Relaxed structures from a DFT study of As on N's site at the prismatic stacking fault on (11-20) in AlN (P63mc)

They can include metastable forms and reference structures, such as a clean host or a free molecule. Learned potentials proposed many of the starting structures, and made any amorphous part.

A guest at one site (Al120AsN119), relaxed in r2SCAN:
240
Lattice="9.9579 0 0 0 10.7633 0 -2.4895 0 23.4933" pbc="T T T"
Al 0.007 0.904 0.708
N 3.09 0.903 0.703
Al 4.988 0.904 0.713
N 8.068 0.902 0.713
N 0.598 4.496 0.705
Al 2.497 4.497 0.701
N 5.579 4.496 0.708
Al 7.476 4.494 0.71
Al 0.008 6.288 0.711
N 3.088 6.288 0.71
Al 4.988 6.287 0.714
N 8.067 6.286 0.715
N 0.599 9.876 0.711
Al 2.498 9.876 0.71
N 5.578 9.875 0.714
Al 7.477 9.874 0.714
Al 2.497 1.812 2.238
N 3.089 3.603 2.247
N 0.599 1.81 2.252
N 5.58 1.81 2.257
Al 7.477 1.807 2.257
Al 0.006 3.602 2.255
Al 4.989 3.602 2.258
N 8.067 3.599 2.261
N 0.599 7.191 2.259
Al 2.498 7.194 2.256
N 5.579 7.19 2.262
Al 7.477 7.188 2.264
Al 0.008 8.982 2.263
N 3.089 8.983 2.262
Al 4.988 8.982 2.266
N 8.068 8.98 2.266
Al 0.006 0.912 3.799
N 3.094 0.914 3.775
Al 4.991 0.912 3.805
N 8.067 0.912 3.806
N 0.597 4.505 3.801
Al 2.496 4.515 3.785
N 5.579 4.505 3.804
Al 7.477 4.502 3.81
Al 0.007 6.296 3.812
N 3.088 6.306 3.808
Al 4.989 6.298 3.815
N 8.068 6.294 3.816
N 0.599 9.885 3.812
Al 2.499 9.89 3.807
N 5.579 9.883 3.816
Al 7.478 9.882 3.815
N 0.605 1.813 5.345
Al 2.505 1.826 5.293
N 3.086 3.624 5.326
N 5.574 1.813 5.354
Al 7.47 1.812 5.353
Al 0.006 3.607 5.352
Al 4.989 3.611 5.356
N 8.067 3.604 5.363
N 0.599 7.198 5.362
Al 2.499 7.228 5.35
N 5.581 7.198 5.365
Al 7.478 7.196 5.366
Al 0.01 8.986 5.366
N 3.09 9.012 5.367
Al 4.988 8.989 5.371
N 8.069 8.988 5.369
N 3.094 0.938 6.842
Al 2.493 4.598 6.835
Al -0.015 0.885 6.871
Al 5.006 0.913 6.917
N 8.071 0.898 6.885
N 0.594 4.514 6.894
N 5.585 4.508 6.902
Al 7.474 4.518 6.908
Al 0.004 6.301 6.914
Al 4.991 6.299 6.918
N 8.066 6.31 6.921
N 3.095 6.365 6.896
N 0.609 9.871 6.924
Al 2.507 9.904 6.929
N 5.571 9.873 6.932
Al 7.471 9.88 6.92
Al 2.371 1.999 8.181
N 3.099 3.722 8.326
N 0.517 1.817 8.408
N 5.694 1.814 8.416
Al 7.567 1.835 8.442
Al 4.991 3.57 8.449
Al -0.007 3.618 8.458
N 8.08 3.635 8.463
N 0.613 7.174 8.481
Al 2.509 7.205 8.492
N 5.583 7.182 8.486
Al 7.478 7.201 8.489
Al 0.021 8.955 8.478
N 3.096 9.008 8.505
Al 4.993 8.973 8.502
N 8.089 8.981 8.468
Al 0.071 0.909 10.028
Al 5.385 0.939 10.038
N 8.081 0.959 10.02
N 0.619 4.407 10.002
Al 2.53 4.407 9.999
N 5.575 4.412 9.995
Al 7.474 4.488 10.002
Al 0.028 6.265 10.007
N 3.096 6.323 10.006
Al 4.988 6.267 10.006
N 8.083 6.339 10.009
N 0.596 9.8 10.025
N 5.645 9.799 10.023
Al 7.535 9.835 10.021
Al 2.483 9.852 10.056
As 3.139 1.491 10.209
N 3.097 4.429 11.839
N 8.076 4.4 11.809
Al 0.021 4.465 11.81
Al 4.985 4.469 11.811
Al 2.505 6.247 11.81
N 0.605 6.325 11.817
N 5.593 6.323 11.812
Al 7.488 6.261 11.816
N 8.087 9.743 11.821
Al -0.009 9.805 11.834
Al 5.006 9.881 11.823
Al 7.584 0.847 11.88
N 0.497 0.877 11.921
N 5.716 0.903 11.904
N 3.091 9.752 11.862
Al 2.351 0.744 12.162
N 0.61 3.575 13.347
N 5.576 3.576 13.343
Al 7.468 3.555 13.339
Al 0.007 7.164 13.348
Al 4.988 7.17 13.337
Al 7.464 8.918 13.35
Al -0.019 1.809 13.417
Al 5.004 1.783 13.364
N 8.076 1.785 13.405
Al 2.508 3.542 13.352
N 3.098 7.121 13.357
N 8.073 7.141 13.352
N 0.612 8.941 13.367
Al 2.503 8.878 13.384
N 5.574 8.956 13.352
N 3.1 1.757 13.492
N 0.603 0.879 14.944
N 5.575 0.881 14.932
Al 7.466 0.868 14.93
Al 0.007 4.475 14.902
N 3.087 4.453 14.914
Al 4.983 4.474 14.901
N 8.066 4.46 14.898
Al 2.498 6.237 14.909
Al 7.473 6.249 14.904
N 0.599 6.262 14.905
N 5.576 6.266 14.899
N 3.084 9.831 14.922
N 8.064 9.839 14.899
Al 0.005 9.851 14.913
Al 4.986 9.854 14.91
Al 2.501 0.864 15.011
Al 0.003 1.782 16.481
N 3.094 1.783 16.517
Al 4.991 1.783 16.476
N 8.065 1.778 16.47
N 0.597 3.573 16.456
Al 2.498 3.571 16.468
N 5.578 3.576 16.454
Al 7.477 3.572 16.454
Al 0.007 7.159 16.454
N 3.087 7.152 16.455
Al 4.987 7.159 16.451
N 8.066 7.157 16.45
Al 2.495 8.941 16.472
Al 7.476 8.95 16.456
N 0.596 8.951 16.462
N 5.577 8.952 16.459
N 0.598 0.882 18.025
Al 2.496 0.881 18.044
N 5.58 0.883 18.022
Al 7.475 0.883 18.018
N -1.891 4.475 18.004
Al 0.007 4.476 18.005
N 3.088 4.476 18.013
Al 4.987 4.476 18.005
N 0.598 6.267 18.008
Al 2.497 6.265 18.01
N 5.577 6.268 18.007
Al 7.476 6.267 18.004
N -1.892 9.854 18.006
Al 0.006 9.853 18.011
N 3.087 9.852 18.015
Al 4.988 9.855 18.01
N -1.891 1.79 19.561
Al 0.006 1.789 19.565
N 3.09 1.79 19.577
Al 4.988 1.788 19.565
N 0.598 3.58 19.557
Al 2.498 3.581 19.562
N 5.577 3.581 19.558
Al 7.476 3.582 19.556
N -1.891 7.17 19.553
Al 0.007 7.169 19.555
N 3.088 7.169 19.557
Al 4.987 7.169 19.556
N 0.598 8.96 19.561
Al 2.497 8.959 19.565
N 5.577 8.96 19.561
Al 7.476 8.961 19.558
N 0.599 0.892 21.111
Al 2.497 0.894 21.119
N 5.578 0.893 21.113
Al 7.476 0.894 21.109
N -1.891 4.486 21.102
Al 0.007 4.485 21.102
N 3.089 4.486 21.107
Al 4.987 4.484 21.106
N 0.599 6.276 21.107
Al 2.498 6.277 21.109
N 5.578 6.276 21.108
Al 7.476 6.277 21.105
N -1.891 9.866 21.105
Al 0.008 9.865 21.107
N 3.088 9.865 21.11
Al 4.987 9.864 21.108
N -1.891 1.8 22.653
Al 0.007 1.799 22.651
N 3.089 1.8 22.66
Al 4.987 1.798 22.657
N 0.599 3.59 22.652
Al 2.498 3.591 22.657
N 5.578 3.59 22.657
Al 7.476 3.592 22.653
N -1.891 7.181 22.653
Al 0.008 7.18 22.653
N 3.089 7.18 22.656
Al 4.987 7.179 22.656
N 0.599 8.971 22.658
Al 2.498 8.971 22.66
N 5.578 8.971 22.66
Al 7.476 8.972 22.657

A guest at one site (Al120AsN119), relaxed in r2SCAN:
240
Lattice="9.9579 0 0 0 10.7633 0 -2.4895 0 23.4933" pbc="T T T"
Al 0.006 0.898 0.704
N 3.087 0.897 0.699
Al 4.986 0.898 0.707
N 8.066 0.897 0.705
N 0.597 4.49 0.697
Al 2.496 4.49 0.683
N 5.578 4.49 0.702
Al 7.475 4.488 0.701
Al 0.006 6.281 0.703
N 3.087 6.281 0.696
Al 4.987 6.281 0.706
N 8.066 6.28 0.707
N 0.597 9.87 0.706
Al 2.496 9.871 0.7
N 5.577 9.87 0.708
Al 7.475 9.869 0.708
Al 2.497 1.796 2.247
Al 0.003 3.587 2.241
N 3.092 3.583 2.215
Al 4.989 3.586 2.249
N 8.064 3.586 2.247
Al 2.495 7.183 2.24
N 3.087 8.973 2.247
N 0.597 1.796 2.254
N 5.577 1.794 2.259
Al 7.475 1.794 2.255
N 0.596 7.179 2.252
N 5.577 7.179 2.256
Al 7.475 7.177 2.258
Al 0.006 8.97 2.255
Al 4.987 8.972 2.258
N 8.066 8.969 2.258
Al 2.5 4.485 3.74
Al 0.008 0.895 3.804
N 3.086 0.904 3.798
Al 4.982 0.897 3.812
N 8.065 0.896 3.805
N 0.601 4.483 3.786
N 5.575 4.482 3.799
Al 7.47 4.482 3.797
Al 0.005 6.274 3.8
N 3.086 6.278 3.781
Al 4.988 6.275 3.803
N 8.065 6.275 3.809
N 0.596 9.867 3.806
Al 2.497 9.879 3.793
N 5.578 9.868 3.809
Al 7.475 9.868 3.808
Al -0.008 3.566 5.321
N 3.087 3.599 5.278
N 8.073 3.569 5.331
N 0.599 7.174 5.348
Al 2.499 7.209 5.311
N 3.096 8.97 5.321
N 0.606 1.782 5.364
Al 2.507 1.791 5.364
N 5.564 1.787 5.375
Al 7.465 1.786 5.357
Al 4.998 3.592 5.367
N 5.577 7.169 5.356
Al 7.47 7.178 5.359
Al 0.001 8.961 5.352
Al 4.992 8.961 5.358
N 8.063 8.968 5.359
Al 2.38 4.627 6.672
Al -0.009 0.849 6.886
N 3.088 0.809 6.877
Al 4.994 0.871 6.931
N 8.073 0.878 6.89
N 0.513 4.499 6.864
N 5.694 4.494 6.872
Al 7.567 4.509 6.879
Al 4.997 6.25 6.908
Al -0.012 6.302 6.91
N 3.087 6.345 6.856
N 8.071 6.318 6.924
N 0.6 9.827 6.916
Al 2.501 9.802 6.887
N 5.576 9.835 6.923
Al 7.469 9.857 6.917
Al 2.389 1.493 8.471
N 0.526 1.705 8.477
N 5.696 1.71 8.481
Al 7.568 1.757 8.481
Al 0.066 3.556 8.482
As 3.156 3.582 8.496
Al 5.414 3.559 8.489
N 8.08 3.589 8.477
N 0.609 7.149 8.476
N 5.572 7.141 8.476
Al 2.504 7.165 8.477
Al 7.465 7.196 8.49
Al 0.01 8.931 8.484
N 3.091 8.944 8.463
Al 4.983 8.926 8.483
N 8.073 8.976 8.477
Al 0.001 0.84 10.033
N 3.102 0.804 10.003
Al 5.003 0.858 9.99
N 8.087 0.926 10.033
Al 7.592 4.517 10.049
Al 0 6.327 10.039
Al 4.991 6.273 10.023
N 8.08 6.392 10.037
N 0.608 9.747 10.033
Al 2.514 9.75 10.05
N 5.589 9.761 10.021
Al 7.482 9.84 10.022
N 0.494 4.454 10.061
N 5.715 4.455 10.067
N 3.081 6.442 10.091
Al 2.356 4.638 10.25
Al 2.51 0.85 11.81
N 0.615 0.937 11.821
N 5.576 0.948 11.807
Al 7.475 0.88 11.822
Al 5.013 4.516 11.837
Al 7.458 6.309 11.836
N 0.63 6.38 11.843
N 5.57 6.378 11.839
Al 0.013 9.846 11.839
N 8.075 9.79 11.832
Al 4.994 9.851 11.826
Al -0.013 4.54 11.88
N 3.107 4.537 11.935
N 8.079 4.473 11.873
Al 2.535 6.398 11.906
N 3.099 9.756 11.858
Al 0.012 1.817 13.332
N 3.089 1.792 13.327
Al 4.984 1.818 13.328
N 8.073 1.79 13.337
N 0.605 3.602 13.361
Al 2.498 3.584 13.376
N 5.582 3.6 13.356
Al 7.473 3.574 13.357
Al 0.003 7.21 13.369
N 3.109 7.214 13.438
Al 4.994 7.218 13.376
N 8.072 7.178 13.367
N 0.603 8.986 13.377
Al 2.494 8.97 13.4
N 5.592 8.994 13.369
Al 7.477 8.957 13.361
N 0.597 0.918 14.897
Al 2.495 0.908 14.9
N 5.576 0.92 14.893
Al 7.474 0.9 14.898
Al 0.004 4.497 14.916
N 3.088 4.483 14.932
Al 4.984 4.499 14.91
N 8.066 4.481 14.911
N 0.596 6.288 14.913
Al 2.495 6.273 14.94
N 5.581 6.289 14.914
Al 7.476 6.272 14.913
Al 0.003 9.892 14.916
N 3.09 9.888 14.927
Al 4.987 9.893 14.911
N 8.066 9.874 14.909
Al 4.987 1.806 16.449
N 8.066 1.799 16.448
Al 0.007 1.805 16.451
N 3.087 1.803 16.452
N 0.598 3.595 16.459
Al 2.496 3.592 16.47
N 5.578 3.596 16.456
Al 7.475 3.591 16.458
Al 0.007 7.187 16.46
N 3.088 7.186 16.474
Al 4.987 7.187 16.462
N 8.067 7.183 16.456
N 0.598 8.98 16.457
Al 2.498 8.979 16.467
N 5.577 8.98 16.455
Al 7.475 8.976 16.456
N 0.598 0.903 18
Al 2.497 0.903 18.002
N 5.576 0.904 18
Al 7.475 0.902 18
N -1.892 4.492 18.005
Al 0.006 4.493 18.005
N 3.088 4.494 18.014
Al 4.986 4.493 18.006
N 0.598 6.285 18.007
Al 2.496 6.285 18.016
N 5.578 6.285 18.008
Al 7.476 6.284 18.006
N -1.892 9.874 18.005
Al 0.007 9.876 18.006
N 3.088 9.877 18.013
Al 4.986 9.876 18.006
N -1.892 1.801 19.55
Al 0.007 1.8 19.549
N 0.598 3.591 19.55
N 3.087 1.801 19.553
Al 4.986 1.8 19.551
Al 2.496 3.592 19.557
N 5.577 3.592 19.552
Al 7.475 3.592 19.551
N -1.892 7.184 19.553
Al 0.006 7.184 19.554
N 3.088 7.185 19.561
Al 4.986 7.183 19.556
N 0.598 8.975 19.553
Al 2.497 8.976 19.558
N 5.577 8.975 19.554
Al 7.475 8.975 19.553
N 0.598 0.9 21.097
Al 2.497 0.901 21.101
N 5.577 0.9 21.1
Al 7.475 0.901 21.099
N -1.892 4.492 21.098
Al 0.006 4.491 21.095
N 3.088 4.492 21.103
Al 4.986 4.49 21.101
N 0.598 6.282 21.099
Al 2.497 6.283 21.105
N 5.577 6.282 21.103
Al 7.475 6.283 21.101
N -1.892 9.873 21.102
Al 0.007 9.873 21.1
N 3.088 9.874 21.105
Al 4.986 9.872 21.103
N -1.892 1.799 22.648
Al 0.007 1.798 22.645
Al 4.986 1.797 22.65
N 0.599 3.589 22.637
Al 2.497 3.59 22.648
N 5.577 3.589 22.647
Al 7.474 3.59 22.644
N -1.892 7.182 22.649
Al 0.006 7.182 22.645
N 0.598 8.972 22.647
Al 7.475 8.973 22.65
N 3.087 1.799 22.651
N 3.088 7.182 22.652
Al 4.986 7.18 22.652
Al 2.497 8.973 22.652
N 5.576 8.972 22.651

A guest at one site (Al120AsN119), relaxed in r2SCAN:
240
Lattice="9.9579 0 0 0 10.7633 0 -2.4895 0 23.4933" pbc="T T T"
Al 0.003 0.899 0.688
N 3.093 0.896 0.659
Al 4.989 0.899 0.696
N 8.065 0.899 0.695
N 0.597 4.492 0.697
Al 2.496 4.497 0.686
N 5.577 4.492 0.701
Al 7.476 4.489 0.704
Al 0.006 6.284 0.702
N 3.087 6.287 0.696
Al 4.987 6.285 0.705
N 8.066 6.281 0.705
N 0.597 9.872 0.701
Al 2.498 9.872 0.696
N 5.577 9.87 0.707
Al 7.475 9.869 0.703
N 0.6 1.798 2.233
Al 2.5 1.8 2.181
N 5.576 1.798 2.246
Al 7.471 1.796 2.244
Al 0.005 3.59 2.246
N 3.086 3.593 2.228
Al 4.989 3.591 2.25
Al 2.497 7.195 2.241
N 3.086 8.982 2.249
N 8.066 3.588 2.256
N 0.597 7.183 2.253
N 5.578 7.184 2.257
Al 7.475 7.182 2.255
Al 0.009 8.974 2.253
Al 4.983 8.976 2.26
N 8.066 8.973 2.255
N 3.089 0.915 3.715
Al -0.009 0.884 3.769
Al 4.998 0.91 3.815
N 8.072 0.883 3.779
N 0.6 4.494 3.792
Al 2.499 4.528 3.756
N 5.578 4.487 3.802
Al 7.47 4.493 3.804
Al 0.001 6.28 3.799
N 3.096 6.289 3.772
Al 4.992 6.28 3.806
N 8.063 6.283 3.806
N 0.607 9.864 3.812
Al 2.509 9.871 3.817
N 5.563 9.868 3.822
Al 7.465 9.863 3.807
Al 2.384 1.944 5.105
N 0.513 1.825 5.309
N 5.694 1.818 5.322
Al 7.571 1.818 5.333
N 3.088 3.666 5.304
Al 2.503 7.116 5.342
Al -0.007 8.936 5.338
N 3.089 8.888 5.339
N 8.073 8.952 5.341
Al -0.009 3.629 5.358
Al 4.998 3.577 5.358
N 8.072 3.631 5.37
N 0.601 7.148 5.364
N 5.575 7.156 5.373
Al 7.471 7.167 5.367
Al 4.999 8.96 5.385
Al 0.083 0.889 6.929
As 3.123 0.924 6.945
Al 5.394 0.886 6.928
N 8.084 0.907 6.931
N 0.604 4.471 6.93
Al 2.505 4.474 6.925
N 5.563 4.463 6.93
Al 7.463 4.502 6.928
Al 0.009 6.266 6.929
N 3.081 6.273 6.933
Al 4.981 6.26 6.929
N 8.066 6.292 6.932
Al 2.385 9.581 6.925
N 0.513 9.784 6.931
N 5.695 9.797 6.931
Al 7.573 9.829 6.928
N 5.697 1.813 8.54
Al 7.564 1.838 8.53
Al -0.011 3.611 8.503
Al 4.997 3.559 8.505
N 8.077 3.636 8.491
N 0.609 7.144 8.496
Al 2.503 7.144 8.523
N 5.583 7.153 8.488
Al 7.471 7.187 8.498
Al -0.006 8.919 8.527
N 3.097 8.903 8.519
Al 4.998 8.944 8.479
N 8.08 8.959 8.52
N 0.524 1.821 8.553
N 3.099 3.681 8.551
Al 2.38 1.984 8.775
Al 5.012 0.914 10.024
N 8.079 0.943 10.047
N 0.616 4.434 10.031
N 5.586 4.43 10.028
Al 7.475 4.498 10.026
Al 0.009 6.278 10.032
Al 5 6.283 10.028
N 8.074 6.346 10.027
N 0.621 9.804 10.02
N 5.569 9.809 10.011
Al 2.52 9.883 10.012
Al 7.468 9.864 10.025
Al -0.009 0.878 10.056
N 3.109 1.008 10.127
Al 2.51 4.552 10.06
N 3.107 6.364 10.064
N 0.604 0.939 11.848
N 5.596 0.949 11.835
Al 7.484 0.878 11.841
N 8.079 4.423 11.826
Al 0.015 4.49 11.833
Al 4.993 4.494 11.831
N 0.607 6.347 11.834
N 5.592 6.346 11.832
Al 7.484 6.278 11.831
Al 0.018 9.85 11.83
N 3.095 9.785 11.829
N 8.077 9.785 11.824
Al 4.988 9.868 11.823
Al 2.499 0.868 11.883
N 3.097 4.439 11.851
Al 2.505 6.295 11.856
Al 4.99 1.813 13.347
Al 7.476 3.564 13.343
Al 7.474 8.943 13.348
Al 0.005 1.812 13.354
N 3.098 1.787 13.377
N 8.074 1.784 13.355
N 0.605 3.592 13.352
Al 2.498 3.565 13.355
N 5.585 3.595 13.351
Al 0.005 7.195 13.355
N 3.1 7.171 13.373
Al 4.99 7.199 13.351
N 8.074 7.164 13.357
Al 2.498 8.944 13.355
N 0.607 8.971 13.359
N 5.584 8.979 13.351
N 0.598 0.902 14.905
Al 2.496 0.888 14.918
N 5.578 0.904 14.902
Al 7.474 0.886 14.904
Al 0.005 4.492 14.902
N 3.088 4.478 14.906
Al 4.985 4.494 14.902
N 8.066 4.475 14.897
N 0.598 6.282 14.903
Al 2.496 6.266 14.913
N 5.578 6.284 14.902
Al 7.474 6.265 14.904
Al 0.006 9.876 14.903
N 3.087 9.861 14.904
Al 4.986 9.877 14.901
N 8.066 9.858 14.898
Al 0.007 1.797 16.45
N 8.066 1.793 16.447
N 0.598 3.589 16.448
N 5.577 3.59 16.448
Al 7.476 3.585 16.448
N 8.066 7.174 16.448
N 0.598 8.97 16.448
N 5.577 8.971 16.447
Al 7.476 8.966 16.448
N 3.089 1.794 16.457
Al 4.987 1.797 16.45
Al 2.497 3.585 16.454
Al 0.007 7.178 16.45
N 3.088 7.175 16.454
Al 4.987 7.179 16.45
Al 2.497 8.967 16.452
N 0.598 0.896 17.996
Al 2.497 0.896 18.002
N 5.577 0.897 17.999
Al 7.475 0.896 17.996
N -1.892 4.487 17.996
Al 0.007 4.488 17.996
N 3.088 4.487 18.001
Al 4.986 4.488 17.998
N 0.598 6.279 17.999
Al 2.497 6.279 18.002
N 5.577 6.28 18
Al 7.475 6.278 17.998
N -1.892 9.867 17.997
Al 0.007 9.868 17.997
N 3.088 9.868 18
Al 4.986 9.869 17.998
N -1.892 1.798 19.543
Al 0.007 1.797 19.54
N 3.088 1.798 19.547
Al 4.986 1.797 19.546
N 0.598 3.589 19.543
Al 2.497 3.589 19.548
N 5.577 3.589 19.547
Al 7.475 3.589 19.545
N -1.892 7.179 19.546
Al 0.007 7.179 19.546
N 3.088 7.179 19.55
Al 4.986 7.178 19.549
N 0.598 8.97 19.545
Al 2.497 8.97 19.549
N 5.577 8.97 19.548
Al 7.475 8.97 19.547
N 0.599 0.897 21.082
Al 2.497 0.899 21.094
N 5.577 0.898 21.094
Al 7.474 0.899 21.09
N -1.892 4.49 21.093
Al 0.007 4.491 21.089
N 3.088 4.49 21.096
Al 4.986 4.489 21.096
N 0.598 6.281 21.094
Al 2.497 6.282 21.098
N 5.577 6.28 21.098
Al 7.475 6.282 21.096
N -1.892 9.871 21.095
Al 0.008 9.87 21.093
N 3.087 9.87 21.098
Al 4.986 9.869 21.097
N -1.892 1.801 22.635
Al 0.007 1.8 22.621
N 3.089 1.8 22.641
Al 4.986 1.799 22.641
N 0.598 3.592 22.635
Al 2.498 3.592 22.644
N 5.576 3.591 22.646
Al 7.474 3.592 22.641
N -1.892 7.181 22.645
Al 0.007 7.182 22.64
N 3.088 7.181 22.648
Al 4.986 7.179 22.648
N 0.598 8.971 22.642
Al 2.497 8.972 22.648
N 5.577 8.971 22.647
Al 7.475 8.972 22.645

A guest at one site (Al120AsN119), relaxed in r2SCAN:
240
Lattice="9.9579 0 0 0 10.7633 0 -2.4895 0 23.4933" pbc="T T T"
Al 2.501 4.487 0.629
Al 0.01 0.899 0.7
N 3.087 0.906 0.696
Al 4.983 0.901 0.708
N 8.067 0.898 0.701
N 0.601 4.486 0.68
N 5.577 4.486 0.693
Al 7.471 4.484 0.692
Al 0.006 6.278 0.694
N 3.087 6.281 0.675
Al 4.99 6.279 0.697
N 8.066 6.276 0.703
N 0.598 9.871 0.7
Al 2.498 9.882 0.689
N 5.579 9.872 0.703
Al 7.476 9.87 0.702
Al -0.008 3.571 2.216
N 3.09 3.6 2.162
N 8.073 3.57 2.226
N 0.601 7.181 2.241
Al 2.5 7.213 2.205
N 5.578 7.175 2.25
Al 0.002 8.967 2.246
N 3.097 8.973 2.218
N 0.608 1.788 2.26
Al 2.509 1.793 2.265
N 5.564 1.792 2.27
Al 7.465 1.786 2.254
Al 4.999 3.598 2.262
Al 7.471 7.179 2.251
Al 4.993 8.967 2.253
N 8.064 8.969 2.252
Al 2.384 4.628 3.553
N 3.089 0.805 3.783
Al -0.007 0.86 3.785
Al 4.998 0.883 3.832
N 8.074 0.873 3.786
N 0.514 4.512 3.756
N 5.695 4.506 3.767
Al 7.573 4.504 3.78
Al -0.008 6.316 3.806
N 3.089 6.348 3.751
Al 4.999 6.264 3.806
N 8.073 6.316 3.815
N 0.601 9.835 3.81
Al 2.503 9.797 3.788
N 5.576 9.843 3.818
Al 7.471 9.851 3.814
Al 2.387 1.487 5.376
N 0.516 1.711 5.379
N 5.695 1.723 5.379
Al 7.573 1.743 5.377
Al 0.082 3.58 5.379
As 3.13 3.592 5.384
Al 5.402 3.58 5.378
N 8.083 3.587 5.379
Al 2.508 7.147 5.378
N 0.607 7.16 5.379
N 5.564 7.152 5.379
Al 7.465 7.18 5.378
N 3.083 8.947 5.378
Al 0.012 8.956 5.377
Al 4.984 8.95 5.378
N 8.067 8.972 5.379
Al 4.997 0.873 6.92
Al -0.011 6.308 6.946
Al 4.997 6.255 6.948
N 8.072 6.324 6.941
N 0.601 9.826 6.946
N 5.576 9.835 6.938
Al 7.47 9.858 6.939
Al -0.008 0.849 6.966
N 3.089 0.809 6.969
N 8.073 0.879 6.968
N 0.512 4.505 7.002
N 5.696 4.499 6.99
Al 7.572 4.513 6.975
N 3.089 6.357 7.006
Al 2.502 9.803 6.964
Al 2.38 4.641 7.206
N 0.615 1.778 8.489
Al 2.51 1.813 8.489
N 5.572 1.784 8.481
Al 7.465 1.807 8.502
Al -0.009 3.547 8.543
Al 5 3.577 8.498
N 8.079 3.578 8.528
N 0.609 7.169 8.513
N 5.586 7.165 8.505
Al 7.471 7.199 8.509
Al 0.002 8.943 8.513
Al 4.994 8.945 8.507
N 3.106 8.981 8.535
N 8.072 8.976 8.501
N 3.099 3.606 8.59
Al 2.5 7.232 8.558
Al 0.018 0.896 10.022
Al 4.989 0.9 10.016
N 3.096 0.969 10.025
N 8.078 0.962 10.022
N 0.612 4.412 10.048
N 5.587 4.419 10.037
Al 7.477 4.483 10.035
Al 0.014 6.269 10.03
Al 4.994 6.273 10.029
N 8.079 6.335 10.022
N 0.608 9.809 10.024
N 5.591 9.812 10.022
Al 2.504 9.889 10.032
Al 7.484 9.874 10.022
Al 2.507 4.473 10.101
N 3.096 6.338 10.052
Al 2.506 0.907 11.828
Al 7.482 0.9 11.823
N 0.609 0.967 11.823
N 5.587 0.969 11.82
N 8.075 4.428 11.834
Al 0.009 4.494 11.842
Al 5 4.496 11.839
N 0.608 6.346 11.831
Al 2.504 6.29 11.848
N 5.591 6.349 11.829
Al 7.484 6.281 11.826
N 3.099 9.816 11.831
N 8.078 9.809 11.824
Al 0.014 9.877 11.826
Al 4.995 9.879 11.823
N 3.106 4.442 11.872
Al 0.007 1.82 13.343
Al 4.988 1.822 13.342
N 8.075 1.79 13.347
Al 7.476 3.569 13.349
Al 0.007 7.206 13.345
Al 4.989 7.207 13.345
N 8.074 7.175 13.349
N 0.606 8.985 13.348
Al 2.498 8.96 13.347
N 5.586 8.987 13.347
Al 7.476 8.954 13.341
N 3.096 1.794 13.354
N 0.606 3.599 13.358
Al 2.496 3.571 13.367
N 5.588 3.6 13.358
N 3.098 7.183 13.361
N 0.598 0.909 14.894
Al 2.496 0.893 14.901
N 5.578 0.91 14.895
Al 7.475 0.892 14.897
Al 0.005 4.502 14.901
N 3.089 4.487 14.909
Al 4.986 4.502 14.903
N 8.067 4.485 14.897
N 0.599 6.292 14.895
Al 2.497 6.277 14.905
N 5.577 6.292 14.896
Al 7.474 6.275 14.897
Al 0.006 9.883 14.897
N 3.088 9.868 14.899
Al 4.986 9.883 14.898
N 8.067 9.865 14.894
Al 0.008 1.802 16.444
N 3.088 1.799 16.446
Al 4.987 1.802 16.445
N 8.067 1.798 16.442
N 0.599 3.594 16.442
N 5.578 3.594 16.445
Al 7.476 3.59 16.445
Al 0.008 7.186 16.443
N 3.089 7.182 16.448
Al 4.987 7.185 16.446
N 8.067 7.181 16.442
N 0.599 8.977 16.442
Al 2.498 8.974 16.447
N 5.578 8.977 16.443
Al 7.476 8.973 16.444
Al 2.497 3.591 16.452
N 0.599 0.901 17.992
Al 2.497 0.901 17.996
N 5.577 0.902 17.994
Al 7.476 0.901 17.993
N -1.891 4.491 17.991
Al 0.007 4.492 17.988
N 3.089 4.492 17.997
Al 4.987 4.492 17.994
N 0.599 6.284 17.99
Al 2.498 6.283 17.996
N 5.578 6.284 17.995
Al 7.476 6.283 17.992
N -1.891 9.872 17.993
Al 0.008 9.874 17.992
N 3.088 9.873 17.996
Al 4.987 9.873 17.995
N -1.891 1.8 19.542
Al 0.008 1.799 19.54
N 3.088 1.799 19.545
Al 4.987 1.799 19.544
N 0.6 3.59 19.529
Al 2.498 3.592 19.542
N 5.578 3.591 19.541
Al 7.475 3.591 19.538
N -1.891 7.183 19.54
Al 0.008 7.184 19.537
N 3.089 7.183 19.544
Al 4.987 7.182 19.544
N 0.599 8.974 19.539
Al 2.498 8.974 19.545
N 5.577 8.974 19.544
Al 7.476 8.974 19.542
N 0.599 0.899 21.088
Al 2.498 0.9 21.095
N 5.577 0.899 21.093
Al 7.476 0.9 21.092
N -1.892 4.492 21.083
Al 0.007 4.492 21.069
N 3.09 4.492 21.089
Al 4.986 4.49 21.089
N 0.599 6.283 21.082
Al 2.498 6.283 21.092
N 5.577 6.282 21.093
Al 7.475 6.283 21.089
N -1.891 9.872 21.092
Al 0.008 9.873 21.087
N 3.089 9.872 21.095
Al 4.987 9.87 21.094
N -1.891 1.798 22.642
Al 0.009 1.798 22.636
N 3.088 1.796 22.647
Al 4.987 1.796 22.644
N 0.604 3.585 22.599
Al 2.501 3.589 22.636
N 5.576 3.588 22.635
Al 7.472 3.589 22.628
N -1.892 7.181 22.638
Al 0.007 7.186 22.627
N 3.089 7.182 22.642
Al 4.987 7.179 22.644
N 0.598 8.976 22.635
Al 2.498 8.975 22.645
N 5.577 8.971 22.645
Al 7.475 8.973 22.642
